Relaxed structures: Pm-3m SrHg(100) on Fm-3m LiF(100)

1 cell of SrHg(100) on 2 of LiF(100), with [001] along [001]; the film is strained by +0.4% and +0.4% in the plane and −0.3% along its normal. The learned potential PET-MAD placed the film on the substrate, for up to three pairs of terminations. DFT then relaxed up to 6 Å on each side of the interface, with the rest of the substrate held and the rest of the film rigid, and the same atoms of each slab alone.

The interface (18 F, 3 Hg, 18 Li and 3 Sr atoms), relaxed in r2SCAN+rVV10:
42
Lattice="2.8046 2.8046 0 -2.8046 2.8046 0 0 0 43.2" pbc="T T F"
F -1.398 1.402 7.308
F -1.398 4.207 7.308
Li -2.803 2.803 7.391
Li 0.001 2.803 7.391
Li -1.398 1.404 9.324
F -2.802 2.804 9.335
F 0.003 2.804 9.335
Li -1.398 4.209 9.324
Li 0 0 11.324
F -1.402 1.402 11.324
F 1.402 1.402 11.324
Li 0 2.805 11.324
F 0 0 13.307
Li -1.402 1.402 13.307
Li 1.402 1.402 13.307
F 0 2.805 13.307
Li 0 0 15.29
F -1.402 1.402 15.29
F 1.402 1.402 15.29
Li 0 2.805 15.29
F 0 0 17.273
Li -1.402 1.402 17.273
Li 1.402 1.402 17.273
F 0 2.805 17.273
F -1.403 1.402 19.268
F 1.402 1.402 19.258
Li -0.001 2.805 19.256
Li 2.803 2.805 19.256
Li 1.401 4.207 21.245
Li 1.401 1.402 21.264
F -0.001 2.804 21.255
F 2.804 2.805 21.255
Li -0.001 0.001 23.245
F 1.402 1.402 23.188
Li 0 2.804 23.244
F 1.401 4.207 23.417
Sr 1.387 4.205 26.549
Hg 1.386 1.401 28.343
Sr 1.385 4.206 30.372
Hg 1.384 1.401 32.302
Sr 1.384 4.2 34.243
Hg 1.38 1.389 36.102

The strained slab of Pm-3m SrHg(100) alone (3 Hg and 3 Sr atoms), relaxed in r2SCAN+rVV10:
6
Lattice="2.8046 2.8046 0 -2.8046 2.8046 0 0 0 23.04" pbc="T T F"
Sr 1.382 4.211 6.79
Hg 1.381 1.406 8.599
Sr 1.38 4.21 10.604
Hg 1.377 1.406 12.533
Sr 1.377 4.205 14.475
Hg 1.373 1.394 16.333

The interface (18 F, 3 Hg, 18 Li and 3 Sr atoms), relaxed in r2SCAN+rVV10:
42
Lattice="2.8046 2.8046 0 -2.8046 2.8046 0 0 0 43.2" pbc="T T F"
F -1.398 1.402 7.388
F -1.398 4.207 7.388
Li -2.803 2.803 7.47
Li 0.001 2.803 7.47
Li -1.398 1.404 9.403
F -2.802 2.804 9.414
F 0.003 2.804 9.414
Li -1.398 4.209 9.403
Li 0 0 11.403
F -1.402 1.402 11.403
F 1.402 1.402 11.403
Li 0 2.805 11.403
F 0 0 13.386
Li -1.402 1.402 13.386
Li 1.402 1.402 13.386
F 0 2.805 13.386
Li 0 0 15.37
F -1.402 1.402 15.37
F 1.402 1.402 15.37
Li 0 2.805 15.37
F 0 0 17.353
Li -1.402 1.402 17.353
Li 1.402 1.402 17.353
F 0 2.805 17.353
F -1.402 1.403 19.343
F 1.403 1.403 19.344
Li -0.002 2.804 19.341
Li 2.803 2.804 19.34
F 0 0.001 21.337
Li -1.401 1.403 21.336
F 0 2.805 21.336
Li 1.402 1.403 21.351
Li 0 0 23.312
F -1.402 1.404 23.34
Li -0.002 2.806 23.308
F 1.403 1.403 23.36
Hg 1.388 4.205 26.327
Sr 1.391 1.401 28.101
Hg 1.388 4.207 30.035
Sr 1.389 1.402 31.947
Hg 1.386 4.207 33.965
Sr 1.388 1.399 35.816

The strained slab of Pm-3m SrHg(100) alone (3 Hg and 3 Sr atoms), relaxed in r2SCAN+rVV10:
6
Lattice="2.8046 2.8046 0 -2.8046 2.8046 0 0 0 23.04" pbc="T T F"
Hg 1.389 4.204 6.805
Sr 1.391 1.403 8.614
Hg 1.39 4.209 10.522
Sr 1.391 1.404 12.463
Hg 1.389 4.209 14.481
Sr 1.39 1.402 16.332
